Relaxed structures: amorphous SiO2/HfO2 with an oxide layer of 75% Nb and 25% Ra

Each slab has the added oxide between SiO2 below and HfO2 above. Learned potentials melted, quenched and relaxed it. DFT then relaxed only its middle, for up to 12 steps.

A slab (Hf24Nb6O113Ra2Si24), relaxed in r2SCAN:
169
Lattice="10.5 0 0 0 10.5 0 0 0 30" pbc="T T F"
O 2.688 8.373 5.262
O 5.634 8.903 5.302
O 8.114 7.74 5.359
O 8.917 5.226 5.594
O 0.233 7.231 5.584
O 9.83 2.774 5.807
O 2.514 5.866 5.932
O 7.098 3.295 6.011
Si 9.237 6.753 6.022
Si 4.132 8.754 5.964
O 1.936 1.716 6.082
Si 1.753 7.309 6.109
Si 7.04 8.724 6.106
O 4.581 2.198 6.272
Si 8.638 3.799 6.308
O 4.945 4.82 6.253
O 7.721 10.191 6.325
Si 0.407 1.832 6.634
O 3.812 10.216 6.572
O 10.269 0.332 6.678
Si 5.612 3.394 6.676
Si 3.354 1.25 6.783
Si 3.883 5.871 6.827
O 4.424 7.41 6.852
Si 8.854 0.055 7.438
O 9.16 6.843 7.645
O 6.888 8.104 7.628
O 1.863 7.658 7.729
O 8.757 3.938 7.935
O 0.353 2.418 8.172
O 8.46 1.379 8.288
O 5.71 3.415 8.28
O 3.043 1.366 8.352
O 3.432 5.638 8.382
Si 8.254 7.881 8.499
O 9.001 9.326 8.482
Si 9.342 2.672 8.766
Si 2.546 6.866 9.007
Si 5.477 4.004 9.75
O 5.562 5.581 9.747
O 3.985 7.639 9.666
Si 3.635 1.723 9.837
O 7.231 7.547 9.806
O 4.067 3.29 10.124
O 1.471 6.516 10.125
Si 5.571 7.141 10.105
O 4.975 0.808 10.174
O 9.144 2.756 10.343
O 6.654 3.596 10.779
O 2.522 1.512 10.996
Si 7.868 2.745 11.367
O 9.587 7.133 11.352
Si 0.542 6.423 11.459
Si 5.668 0.775 11.665
O 7.223 1.285 11.659
O 0.321 4.818 11.739
O 5.578 7.347 11.712
O 5.628 9.829 12.362
O 4.686 1.726 12.545
O 8.594 3.427 12.658
O 1.079 7.354 12.683
Nb 2.844 2.1 12.831
O 0.474 2.326 12.769
Si 10.19 3.784 12.8
Si 6.203 8.367 12.794
O 7.813 8.426 12.871
O 10.217 10.083 12.852
Nb 9.694 8.259 13.035
O 2.664 3.933 13.206
O 1.937 0.579 13.657
Si 0.305 0.878 13.678
O 5.618 7.934 14.228
O 10.245 4.472 14.267
Ra 2.817 8.458 14.633
O 3.525 2.295 14.734
O 6.345 2.244 14.782
O 4.645 5.467 14.839
O 9.821 7.731 14.758
O 10.077 1.172 15.019
Nb 3.239 4.236 15.142
O 1.952 5.95 15.111
Si 0.657 5.066 15.49
Nb 5.818 6.712 15.854
Nb 5.106 1.935 15.985
O 1.501 3.815 16.119
O 4.194 0.156 16.234
Ra 8.595 2.872 16.172
O 7.553 7.757 16.208
O 10.005 5.622 16.495
O 4.322 3.579 16.6
O 4.6 7.569 16.721
Nb 9.165 7.323 16.995
O 6.582 5.43 17.108
O 10.212 8.732 17.311
O 6.367 1.586 17.373
O 2.484 9.099 17.514
Si 3.666 10.17 17.668
O 3.018 0.784 18.707
O 4.934 9.842 18.682
O 0.008 6.738 18.836
O 8.049 7.264 18.789
O 0.095 3.473 18.971
O 7.904 3.457 18.978
Hf 1.141 8.536 18.953
O 0.376 0.066 19.11
O 5.396 3.496 19.086
O 2.593 3.555 19.136
O 2.512 6.843 19.098
Hf 6.467 5.185 19.165
O 5.484 7.016 19.161
O 7.729 10.468 19.197
Hf 6.641 1.849 19.329
Hf 1.308 1.85 19.417
Hf 1.321 5.171 19.453
Hf 6.543 8.712 19.451
Hf 9.206 3.495 20.547
Hf 9.195 6.947 20.535
Hf 3.951 7.005 20.532
Hf 9.296 10.484 20.533
Hf 3.993 3.476 20.556
O 10.298 8.655 20.595
Hf 3.894 10.452 20.57
O 5.112 1.582 20.651
O 2.519 8.877 20.731
O 5.023 5.243 20.751
O 7.785 5.308 20.847
O 10.342 1.776 20.852
O 10.358 5.227 20.872
O 5.125 8.806 20.937
O 2.545 1.691 21.038
O 7.862 1.804 21.018
O 7.811 8.627 21.036
O 2.549 5.23 21.066
O 3.691 3.498 22.665
O 8.942 3.49 22.667
O 3.697 6.99 22.665
O 8.946 6.993 22.664
O 3.696 10.488 22.667
O 8.945 10.49 22.666
O 1.166 3.491 22.862
O 6.416 3.492 22.861
O 1.172 6.993 22.856
O 6.421 6.993 22.864
O 1.169 10.492 22.862
O 6.419 10.491 22.858
Hf 2.285 5.243 23.149
Hf 2.282 1.742 23.151
Hf 7.533 1.742 23.151
Hf 7.533 5.242 23.15
Hf 2.288 8.743 23.151
Hf 7.538 8.742 23.152
Hf 4.946 3.492 24.248
Hf 10.203 6.992 24.246
Hf 4.953 10.49 24.249
Hf 10.196 3.49 24.251
Hf 4.95 6.991 24.25
Hf 10.2 10.489 24.25
O 3.656 1.747 24.619
O 8.905 1.742 24.623
O 3.653 5.245 24.625
O 8.906 5.245 24.621
O 3.661 8.741 24.625
O 8.912 8.743 24.624
O 0.846 1.741 24.678
O 6.096 1.74 24.674
O 0.847 5.242 24.672
O 6.095 5.24 24.675
O 0.853 8.74 24.673
O 6.102 8.743 24.676

A slab (Hf24Nb6O113Ra2Si24), relaxed in r2SCAN:
169
Lattice="10.5 0 0 0 10.5 0 0 0 30" pbc="T T F"
O 8.064 9.692 5.348
O 6.904 7.275 5.59
O 8.141 2.042 5.79
O 1.685 6.778 5.859
O 9.667 7.594 5.864
O 1.143 9.414 5.853
O 4.306 6.373 5.986
Si 8.178 8.204 6.053
O 1.596 1.596 6.167
O 2.412 4.269 6.227
Si 8.206 0.493 6.343
Si 0.683 7.931 6.387
O 10.346 3.455 6.542
Si 2.838 5.842 6.513
Si 5.647 7.048 6.642
Si 0.858 0.258 6.735
Si 1.409 3.101 6.8
O 9.749 0.4 6.857
Si 8.802 3.103 6.866
O 8.108 4.556 7.041
O 6.993 0.261 7.438
O 5.395 8.51 7.371
O 7.948 8.412 7.674
O 6.148 6.028 7.79
O 0.767 7.976 8.018
O 2.857 6.079 8.107
Si 6.639 9.309 8.106
O 8.52 2.298 8.263
O 1.36 10.481 8.258
O 1.627 2.932 8.387
Si 7.375 5.182 8.358
Si 0.899 9.18 9.108
O 6.852 3.969 9.292
O 8.396 5.916 9.411
Si 7.726 2.655 9.641
Si 3.338 5.704 9.601
O 6.298 9.396 9.649
O 3.433 4.09 9.836
Si 2.279 2.949 9.855
O 9.948 9.24 9.86
O 4.756 6.392 9.993
O 6.583 1.771 10.36
O 1.957 9.402 10.351
O 2.783 1.52 10.473
O 8.923 2.753 10.713
O 1.004 3.458 10.713
O 2.245 6.299 10.662
Si 8.343 6.065 11.045
Si 1.906 0.314 11.209
O 0.38 0.972 11.181
Si 10.368 2.484 11.347
Si 6.386 9.475 11.262
O 8.742 7.543 11.412
Si 9.334 9.03 11.361
O 6.819 5.74 11.547
Si 5.407 6.543 11.482
O 7.939 9.854 11.601
O 5.777 8.085 11.835
O 5.451 0.151 11.899
Si 6.041 1.673 11.89
O 9.463 5.22 11.868
Si 2.56 6.274 12.256
O 4.171 6.013 12.439
O 5.062 2.853 12.457
O 10.441 9.214 12.511
O 2.266 10.467 12.745
O 7.296 1.696 12.927
O 10.355 3.025 12.882
O 1.591 5.099 12.912
Si 10.449 4.648 12.991
O 2.185 7.639 12.996
Nb 1.353 9.087 13.878
Si 5.066 3.555 13.961
O 6.005 4.82 14.217
O 9.296 0.722 14.29
O 3.52 3.804 14.468
O 10.258 4.983 14.538
Nb 7.4 1.435 14.796
O 10.467 8.223 14.839
O 5.727 2.37 14.947
O 8.213 6.655 15.021
Nb 1.862 4.451 15.242
O 1.253 0.155 15.344
O 2.564 8.609 15.521
O 0.951 2.858 15.562
O 1.462 6.309 15.647
Nb 10.256 1.336 15.676
O 7.11 10.364 15.703
O 8.548 2.59 15.808
Hf 6.387 6.144 15.753
O 4.419 6.287 15.867
Nb 9.867 6.708 15.862
O 3.735 0.905 16.565
Nb 2.603 10.115 16.818
O 2.472 4.534 16.979
O 6.928 4.792 16.985
Hf 2.998 6.916 16.996
O 9.54 0.34 17.095
O 9.305 7.844 17.231
O 10.018 5.197 17.258
O 6.577 7.703 17.297
Hf 7.855 9.327 17.348
Ra 4.787 3.151 17.519
Hf 8.51 3.771 17.639
O 3.714 8.8 17.709
O 10.322 2.677 18.267
O 7.33 2.317 18.351
O 1.536 10.374 18.45
O 1.63 6.424 18.567
O 6.37 9.91 18.618
Hf 1.062 4.368 18.724
O 4.21 6.457 18.689
Hf 5.242 8.133 19.012
Hf 10.16 0.84 19.183
O 2.551 3.184 19.153
O 8.897 9.602 19.2
O 8.45 4.392 19.557
Ra 9.267 6.892 20.032
O 5.524 3.627 20.193
Hf 7.345 2.872 20.29
Hf 2.587 6.642 20.392
O 3.698 8.436 20.365
Hf 2.396 10.063 20.438
Hf 7.332 10.184 20.422
O 3.597 1.05 20.549
O 8.717 1.309 20.474
O 0.824 5.009 20.608
O 6.442 8.309 20.709
O 0.829 0.902 20.794
Hf 3.645 3.105 20.795
O 6.2 1.2 20.946
O 1.109 8.207 20.879
O 3.523 5.044 21.028
O 2.197 3 22.505
O 7.452 2.997 22.513
O 2.201 6.496 22.505
O 7.452 6.49 22.51
O 2.197 9.993 22.504
O 7.446 9.999 22.512
O 4.922 2.996 22.698
O 10.173 3 22.709
O 4.925 6.496 22.706
O 10.173 6.5 22.702
O 4.92 9.999 22.707
O 10.166 9.996 22.697
Hf 0.782 1.246 22.985
Hf 6.037 1.248 22.996
Hf 6.039 4.745 22.993
Hf 0.787 4.75 22.99
Hf 0.786 8.25 22.987
Hf 6.035 8.247 22.993
Hf 3.449 2.995 24.089
Hf 8.7 2.997 24.1
Hf 3.449 6.495 24.093
Hf 8.702 6.496 24.095
Hf 3.446 9.996 24.091
Hf 8.7 9.995 24.093
O 2.15 1.246 24.457
O 9.845 1.242 24.513
O 4.591 1.251 24.517
O 7.403 1.25 24.472
O 4.593 4.742 24.512
O 7.403 4.746 24.471
O 2.151 4.751 24.468
O 9.847 4.751 24.518
O 2.153 8.248 24.462
O 4.595 8.245 24.517
O 7.406 8.246 24.463
O 9.848 8.249 24.515

A slab (Hf24Nb6O113Ra2Si24), relaxed in r2SCAN:
169
Lattice="10.5 0 0 0 10.5 0 0 0 30" pbc="T T F"
O 3.106 8.949 5.231
O 0.48 10.253 5.26
O 5.95 8.423 5.382
O 4.925 0.256 5.712
O 8.492 9.428 5.819
Si 4.584 9.181 5.909
O 8.967 1.576 5.96
Si 1.683 9.349 5.954
Si 9.61 0.079 6.139
O 7.892 6.78 6.057
Si 7.364 8.308 6.226
O 0.907 7.991 6.348
O 6.48 2.259 6.475
O 8.209 4.13 6.651
O 10.202 5.732 6.77
Si 5.309 1.259 6.916
Si 8.014 2.541 6.883
Si 8.597 5.654 7.001
O 3.987 2.076 7.284
O 2.145 10.183 7.266
Si 0.682 6.831 7.426
O 4.511 8.769 7.503
O 10.131 0.107 7.696
O 2.105 6.207 7.798
O 7.072 8.589 7.81
O 5.833 0.377 8.179
O 1.533 2.036 8.244
Si 1.116 0.447 8.259
Si 5.747 9.278 8.448
O 8.243 2.182 8.454
Si 3.064 2.583 8.482
O 3.358 4.165 8.55
O 8.265 6.064 8.551
O 0.012 7.313 8.831
Si 2.675 5.5 9.117
Si 9.099 7.057 9.583
O 1.501 10.361 9.68
O 3.654 1.829 9.839
O 5.585 8.608 9.879
Si 7.861 2.006 10.019
O 3.535 6.512 10.024
O 8.172 0.421 10.1
O 8.559 8.501 10.095
O 1.474 4.945 10.172
O 6.2 2.178 10.43
Si 4.821 1.481 10.899
O 9.31 6.377 11.008
Si 8.837 9.8 11.003
O 8.586 2.913 11.061
O 1.694 8.147 11.1
Si 1.399 9.727 11.135
Si 2.942 7.149 11.416
Si 5.345 8.861 11.445
O 5.145 10.469 11.424
O 10.367 9.965 11.53
Si 1.322 4.824 11.802
O 4.024 8.154 12.034
O 2.412 0.025 12.118
O 1.57 3.295 12.32
O 2.389 5.943 12.345
O 6.498 8.185 12.342
O 4.22 2.002 12.381
O 8.16 10.042 12.454
O 10.438 5.053 12.65
Si 9.477 6.371 12.618
O 5.46 5.69 12.663
Ra 6.89 3.579 12.833
Si 3.233 0.948 13.151
O 7.976 6.114 13.202
Si 6.438 6.784 13.194
O 10.142 7.515 13.521
O 10.002 1.999 13.68
Si 0.924 2.778 13.729
Nb 8.689 0.543 13.953
O 2.059 1.625 14.113
O 7.022 1.163 14.172
O 3.876 0.198 14.46
O 6.215 7.168 14.79
O 1.5 9.116 14.815
O 1.103 3.864 14.912
O 9.173 9.629 15.01
Nb 10.405 8.027 15.486
Nb 2.264 10.484 15.699
O 1.128 6.507 15.983
O 8.879 6.926 15.967
O 8.561 1.644 16.102
Nb 7.101 7.063 16.44
Ra 5.771 0.837 16.487
O 0.888 1.105 16.481
Nb 1.408 4.771 16.579
O 3.082 4.199 17.019
O 0.055 8.844 17.113
O 3.284 9.909 17.072
O 10.391 3.748 17.244
O 6.823 8.757 17.219
Nb 9.804 1.793 17.325
O 6.817 5.495 17.309
O 9.289 0.437 18.633
O 5.219 2.781 18.716
O 8.698 2.806 18.796
O 1.466 5.341 18.76
O 1.766 8.041 18.948
O 5.219 0.041 18.997
O 5.016 7.997 19
O 1.66 0.053 19.103
O 1.583 2.824 19.052
Hf 3.436 3.938 19.142
O 5.053 5.236 19.117
Hf 6.861 4.215 19.197
O 8.704 5.338 19.158
O 8.626 8.304 19.151
Hf 0.042 9.192 19.203
Hf 6.727 9.065 19.308
Hf 3.368 9.27 19.303
Hf 10.376 4.07 19.42
Hf 5.234 1.459 20.439
Hf 1.667 1.423 20.532
Hf 8.702 1.401 20.495
Hf 1.675 6.648 20.465
Hf 5.029 6.632 20.549
O 3.499 2.519 20.622
O 6.958 2.581 20.59
Hf 8.669 6.765 20.56
O 10.472 7.779 20.716
O 7.059 0.006 20.822
O 10.338 2.566 20.816
O 6.804 7.72 20.788
O 3.355 7.808 20.848
O 3.451 0.019 20.945
O 3.261 5.214 20.868
O 6.867 5.243 20.942
O 10.337 10.493 20.945
O 10.49 5.3 21.007
O 1.656 1.149 22.617
O 5.157 1.149 22.62
O 8.657 1.15 22.62
O 1.658 6.401 22.626
O 5.157 6.397 22.623
O 8.661 6.401 22.623
O 1.661 3.874 22.815
O 5.159 3.87 22.817
O 8.66 3.874 22.82
O 1.66 9.122 22.818
O 5.16 9.12 22.815
O 8.659 9.122 22.817
Hf 3.41 4.988 23.105
Hf 6.91 4.986 23.105
Hf 10.41 4.989 23.108
Hf 3.411 10.235 23.1
Hf 6.911 10.237 23.104
Hf 10.409 10.237 23.101
Hf 1.66 2.399 24.203
Hf 5.159 2.398 24.206
Hf 8.659 2.399 24.206
Hf 5.159 7.65 24.207
Hf 1.659 7.651 24.211
Hf 8.659 7.65 24.207
O 3.409 1.103 24.571
O 6.91 1.103 24.578
O 10.409 1.104 24.573
O 3.409 3.545 24.631
O 6.908 3.544 24.632
O 10.412 3.544 24.63
O 3.411 6.354 24.579
O 6.91 6.354 24.576
O 10.408 6.355 24.581
O 3.41 8.796 24.631
O 6.908 8.795 24.631
O 10.409 8.798 24.63

A slab (Hf24Nb6O113Ra2Si24), relaxed in r2SCAN:
169
Lattice="10.5 0 0 0 10.5 0 0 0 30" pbc="T T F"
O 5.563 3.87 5.272
O 8.309 4.967 5.286
O 2.836 3.386 5.506
O 0.028 6.51 5.545
O 0.514 9.245 5.661
O 0.252 3.848 5.769
O 1.137 1.319 5.963
Si 7.028 4.199 5.973
Si 9.777 5.136 6.008
Si 4.324 3.213 6.148
O 6.629 0.207 6.166
O 9.182 0.542 6.185
O 7.637 2.713 6.182
Si 1.472 2.885 6.242
O 4.456 1.588 6.276
O 4.326 9.26 6.325
Si 0.607 7.782 6.375
Si 0.201 0.11 6.496
Si 5.103 0.162 6.718
Si 7.81 1.194 6.681
O 2.194 7.564 6.693
O 6.644 5.121 7.269
Si 3.623 8.075 7.264
O 4.559 6.758 7.478
O 4.365 4.037 7.57
O 9.522 5.233 7.595
O 10.154 7.907 7.699
O 1.792 2.909 7.834
Si 5.218 5.362 8.037
O 0.399 10.289 8.118
O 5.194 0.178 8.325
O 7.838 1.337 8.283
O 3.38 8.829 8.69
Si 10.381 8.952 8.931
O 10.227 1.982 9.239
Si 9.663 4.974 9.168
Si 1.1 2.858 9.299
Si 8.637 2.24 9.386
O 8.474 3.876 9.431
Si 4.64 9.637 9.443
O 0.61 4.373 9.548
O 5.583 5.439 9.576
O 8.815 9.064 9.649
O 6.007 8.819 9.902
O 9.704 6.284 10.123
O 0.788 8.398 10.126
O 2.021 2.419 10.525
Si 7.49 8.819 10.633
O 3.888 10.371 10.652
O 8.045 1.786 10.79
Si 0.311 7.112 11.015
O 4.15 3.407 11.179
Nb 5.381 4.67 11.275
O 1.694 6.352 11.342
O 7.574 7.417 11.52
O 7.437 9.984 11.782
Si 2.607 2.778 12.043
Si 8.268 0.838 12.062
O 4.333 6.02 12.069
O 9.823 0.442 12.189
O 6.804 3.982 12.175
Si 3.332 10.499 12.164
O 10.03 7.511 12.385
Si 2.745 5.866 12.463
O 1.746 10.238 12.472
O 3.579 1.534 12.625
O 2.492 4.304 12.732
Si 8.527 7.005 12.803
O 1.21 2.283 12.929
O 4.08 9.256 12.909
Si 0.629 0.768 13.085
O 8.652 5.417 13.168
O 7.857 1.745 13.349
O 2.656 6.933 13.7
Nb 8.052 3.672 13.77
Si 3.597 8.261 14.075
O 7.956 7.691 14.164
O 0.219 0.759 14.665
O 9.505 3.24 14.863
O 4.848 7.62 14.861
O 6.661 3.887 14.954
O 2.624 9.078 15.072
O 6.42 9.891 15.079
O 1.79 3.958 15.485
Nb 6.662 8.2 15.493
Nb 0.834 2.503 15.681
Ra 8.296 0.761 16.332
O 2.26 1.219 16.312
Ra 2.803 6.171 16.538
O 6.303 6.258 16.479
Nb 6.211 4.494 16.781
Nb 2.455 9.914 16.785
O 7.618 8.62 17.081
O 4.484 3.956 17.175
O 0.941 8.929 17.206
O 4.071 9.074 17.28
O 0.166 2.645 17.424
O 7.71 3.468 17.35
O 9.422 10.037 18.935
O 2.568 2.334 19.039
O 2.427 4.849 18.957
O 6.101 4.868 18.964
O 9.524 7.446 18.989
O 2.501 7.548 19.03
O 5.927 7.531 19.034
O 2.431 10.139 18.951
O 5.947 2.336 19.101
O 6.051 10.041 19.071
Hf 0.862 3.504 19.218
O 9.516 4.513 19.187
Hf 7.719 8.607 19.175
Hf 4.235 3.435 19.308
Hf 0.689 8.637 19.254
Hf 4.296 8.73 19.311
Hf 7.669 3.56 19.371
O 0.537 1.922 20.434
O 7.983 1.897 20.434
Hf 2.487 0.891 20.521
Hf 6.005 0.852 20.529
Hf 9.493 0.592 20.618
Hf 2.486 6.134 20.577
Hf 9.513 6.065 20.556
Hf 5.972 6.168 20.58
O 7.757 7.187 20.723
O 4.23 1.957 20.818
O 0.732 7.192 20.795
O 4.226 7.238 20.841
O 4.258 4.688 20.94
O 0.821 4.654 21.017
O 0.75 9.892 20.977
O 7.759 9.883 21.014
O 4.201 9.973 20.961
O 7.679 4.7 21.059
O 2.486 0.57 22.674
O 5.991 0.568 22.673
O 9.49 0.571 22.674
O 2.495 5.82 22.687
O 5.994 5.819 22.687
O 9.497 5.825 22.693
O 2.49 3.293 22.878
O 5.993 3.292 22.875
O 9.493 3.297 22.882
O 2.495 8.54 22.87
O 5.993 8.538 22.871
O 9.494 8.543 22.879
Hf 0.743 4.411 23.174
Hf 4.243 4.408 23.167
Hf 7.743 4.411 23.172
Hf 0.745 9.659 23.155
Hf 4.244 9.657 23.153
Hf 7.742 9.656 23.157
Hf 2.49 1.818 24.261
Hf 5.991 1.818 24.26
Hf 9.49 1.818 24.263
Hf 2.496 7.074 24.268
Hf 5.994 7.072 24.27
Hf 9.496 7.075 24.275
O 0.738 0.524 24.63
O 4.241 0.525 24.625
O 7.74 0.524 24.63
O 4.246 5.777 24.642
O 7.744 5.777 24.647
O 0.741 2.965 24.696
O 4.241 2.966 24.691
O 7.74 2.966 24.694
O 0.751 5.778 24.65
O 0.748 8.221 24.689
O 4.244 8.222 24.689
O 7.742 8.22 24.691

A slab (Hf24Nb6O113Ra2Si24), relaxed in r2SCAN:
169
Lattice="10.5 0 0 0 10.5 0 0 0 30" pbc="T T F"
O 8.124 0.929 5.281
O 7.974 6.078 5.425
O 9.106 3.44 5.481
O 7.489 8.835 5.498
O 5.513 0.102 5.594
O 0.269 1.223 5.553
Si 9.298 1.867 5.919
Si 7.098 10.354 5.942
O 2.879 0.58 6.093
O 4.642 2.486 6.186
Si 8.251 4.642 6.203
O 5.643 7.14 6.218
Si 7.268 7.373 6.178
O 6.774 4.021 6.403
O 4.247 4.987 6.44
O 1.047 9.253 6.357
Si 1.318 0.357 6.473
Si 4.408 0.924 6.477
O 2.831 7.26 6.537
Si 5.257 3.793 6.872
Si 4.265 6.544 6.86
Si 1.547 7.996 7.264
O 9.171 1.807 7.539
O 0.276 7.023 7.546
O 7.22 0.104 7.554
O 9.016 5.047 7.592
O 8.074 7.434 7.612
O 1.049 0.831 8.01
O 4.71 0.629 8.067
Si 9.333 6.546 8.166
O 5.75 8.758 8.371
O 5.366 3.629 8.485
O 4.401 6.579 8.482
Si 6.03 10.327 8.608
Si 10.263 1.562 8.691
O 2.059 8.61 8.671
O 2.837 3.448 9.044
O 0.199 3.04 9.23
Si 5.153 7.669 9.371
Si 4.32 3.394 9.714
O 9.369 6.531 9.778
O 9.754 0.618 9.89
Si 1.514 3.572 9.968
O 6.421 0.1 10.123
Si 2.594 8.889 10.155
O 6.298 6.985 10.256
O 1.399 5.125 10.397
O 4.133 8.428 10.36
O 4.263 1.984 10.539
O 2.524 10.45 10.548
O 4.529 4.537 10.886
O 1.776 7.826 11.043
O 9.558 8.742 11.071
O 1.806 2.555 11.228
Si 2.938 1.34 11.28
Si 9.388 7.162 11.281
Si 9.705 10.358 11.356
Si 1.54 6.306 11.503
Si 6.739 10.373 11.699
Si 6.531 7.263 11.832
O 8.259 0.256 11.999
O 8.044 6.783 12.126
O 6.386 8.837 12.149
O 0.063 6.429 12.168
Si 4.289 5.233 12.326
O 0.344 0.249 12.356
O 2.797 5.873 12.437
O 5.866 0.865 12.584
O 5.438 6.349 12.634
O 3.169 1.14 12.862
O 4.337 4.143 13.551
Hf 4.756 1.292 14.088
Ra 0.76 1.867 14.188
O 8.938 3.407 14.452
O 2.264 7.902 14.775
O 8.467 8.461 14.895
O 6.374 2.204 15.044
Si 3.78 4.07 15.107
O 4.822 10.095 15.071
O 3.406 2.508 15.259
O 2.45 4.985 15.352
Nb 7.652 3.474 15.623
O 10.303 6.464 15.849
Nb 1.675 6.671 15.921
O 5.036 4.527 16.044
Nb 8.448 7.184 16.052
Hf 3.543 9.037 16.136
O 7.502 5.342 16.187
O 2.367 0.087 16.317
O 6.399 7.512 16.269
O 3.873 6.876 16.641
Ra 6.923 0.003 16.778
O 1.363 2.595 17.128
O 8.379 2.629 17.139
Nb 5.482 6.103 17.11
O 1.702 7.962 17.359
Nb 2.738 1.595 17.507
O 4.62 2.069 17.49
O 8.661 8.091 17.718
O 4.54 9.233 17.843
O 4.186 5.044 18.789
O 6.204 6.846 18.808
O 2.445 0.101 18.974
O 6.742 4.339 19.003
O 9.856 4.513 18.986
O 6.713 1.752 19.053
Hf 8.379 3.193 19.128
O 10.15 9.857 19.149
Hf 5.001 3.037 19.204
Hf 1.524 8.756 19.216
O 3.043 2.514 19.388
O 6.945 9.431 19.36
Hf 5.024 8.375 19.598
Nb 8.748 8.496 19.591
O 0.053 7.429 19.801
O 3.048 7.582 19.79
O 8.696 1.72 20.516
Hf 10.137 5.573 20.584
Hf 3.421 5.681 20.56
Hf 6.629 5.651 20.616
O 8.288 6.948 20.592
Hf 6.694 0.567 20.66
Hf 10.327 0.614 20.817
Hf 3.002 0.985 20.756
O 4.981 1.707 20.836
O 1.526 4.997 20.993
O 1.267 1.859 21.111
O 4.992 4.353 21.133
O 8.386 4.418 21.125
O 5.087 6.904 21.055
O 1.49 9.691 21.148
O 4.985 9.733 21.069
O 8.582 9.688 21.186
O 10.226 0.347 22.803
O 3.225 0.354 22.799
O 6.725 0.354 22.802
O 3.226 5.605 22.804
O 6.725 5.606 22.807
O 10.229 5.597 22.807
O 3.226 3.079 23
O 6.729 3.08 22.995
O 10.228 3.071 22.997
O 3.227 8.328 23.002
O 6.725 8.328 23
O 10.226 8.321 22.988
Hf 1.476 4.192 23.289
Hf 4.978 4.197 23.285
Hf 8.48 4.194 23.288
Hf 1.475 9.441 23.281
Hf 4.976 9.444 23.287
Hf 8.477 9.443 23.282
Hf 3.225 1.606 24.385
Hf 6.726 1.61 24.384
Hf 10.226 1.603 24.388
Hf 3.225 6.856 24.391
Hf 6.726 6.86 24.391
Hf 10.226 6.858 24.386
O 1.475 0.311 24.753
O 4.973 0.316 24.756
O 8.475 0.313 24.755
O 1.474 2.753 24.817
O 4.979 2.756 24.809
O 8.476 2.755 24.814
O 1.479 5.564 24.761
O 4.974 5.565 24.759
O 8.476 5.566 24.76
O 1.471 8.006 24.812
O 4.976 8.008 24.819
O 8.48 8.008 24.811
